Relaxed structures: R-3m Bi2Te2S(0001) on Pca21 HfO2(100)

5 cells of Bi2Te2S(0001) on 3 of HfO2(100), with [10-10] along [011]; the film is strained by +0.1% and −3.7% in the plane and +2.1% along its normal. The learned potential PET-MAD placed the film on the substrate, for up to three pairs of terminations. DFT then relaxed up to 6 Å on each side of the interface, with the rest of the substrate held and the rest of the film rigid, and the same atoms of each slab alone.

The strained slab of R-3m Bi2Te2S(0001) alone (30 Bi, 15 S and 30 Te atoms), relaxed in r2SCAN+rVV10:
75
Lattice="5.0147 5.0371 0 -10.0294 5.0371 0 0 0 43.2" pbc="T T F"
Te 1.772 2.019 7.613
Te -5.249 4.032 7.614
Te -1.237 5.039 7.615
Te 2.776 6.047 7.615
Te -4.244 8.063 7.615
Bi 0.078 0.312 9.424
Bi -2.933 3.333 9.425
Bi 1.08 4.34 9.425
Bi -5.942 6.355 9.423
Bi -1.928 7.362 9.424
S -0.61 2.636 11.202
S 3.403 3.642 11.201
S -7.629 4.65 11.201
S -3.62 5.66 11.201
S 0.393 6.666 11.201
Bi 1.707 1.936 12.961
Bi -5.314 3.951 12.961
Bi -1.302 4.958 12.961
Bi 2.71 5.966 12.961
Bi -4.311 7.98 12.961
Te 0.016 0.231 14.775
Te -2.992 3.253 14.775
Te 1.02 4.26 14.775
Te -6.001 6.275 14.775
Te -1.989 7.283 14.775
Te -0.609 2.642 18.027
Te 3.403 3.65 18.027
Te -7.629 4.657 18.027
Te -3.617 5.664 18.027
Te 0.394 6.672 18.027
Bi 1.708 1.945 19.838
Bi -5.312 3.96 19.838
Bi -1.3 4.968 19.838
Bi 2.711 5.975 19.838
Bi -4.309 7.99 19.838
S 0.037 0.262 21.603
S -2.972 3.284 21.603
S 1.04 4.291 21.603
S -5.981 6.306 21.603
S -1.969 7.313 21.603
Bi -0.633 2.607 23.37
Bi 3.378 3.615 23.37
Bi -7.654 4.622 23.37
Bi -3.642 5.63 23.37
Bi 0.37 6.637 23.37
Te 1.688 1.91 25.184
Te -5.332 3.925 25.184
Te -1.321 4.932 25.184
Te 2.691 5.939 25.184
Te -4.329 7.954 25.184
Te 0.06 0.292 28.436
Te -2.949 3.314 28.436
Te 1.063 4.321 28.436
Te -5.958 6.336 28.436
Te -1.946 7.343 28.436
Bi -0.632 2.617 30.247
Bi 3.38 3.624 30.247
Bi -7.652 4.632 30.247
Bi -3.641 5.639 30.247
Bi 0.371 6.647 30.247
S 1.689 1.919 32.001
S -5.331 3.934 32.001
S -1.319 4.941 32.001
S 2.692 5.949 32.001
S -4.328 7.964 32.001
Bi 0.001 0.217 33.777
Bi -3.008 3.239 33.777
Bi 1.004 4.247 33.777
Bi -6.016 6.262 33.777
Bi -2.005 7.269 33.777
Te -0.689 2.541 35.587
Te 3.322 3.549 35.587
Te -7.71 4.556 35.587
Te -3.698 5.563 35.587
Te 0.314 6.571 35.587
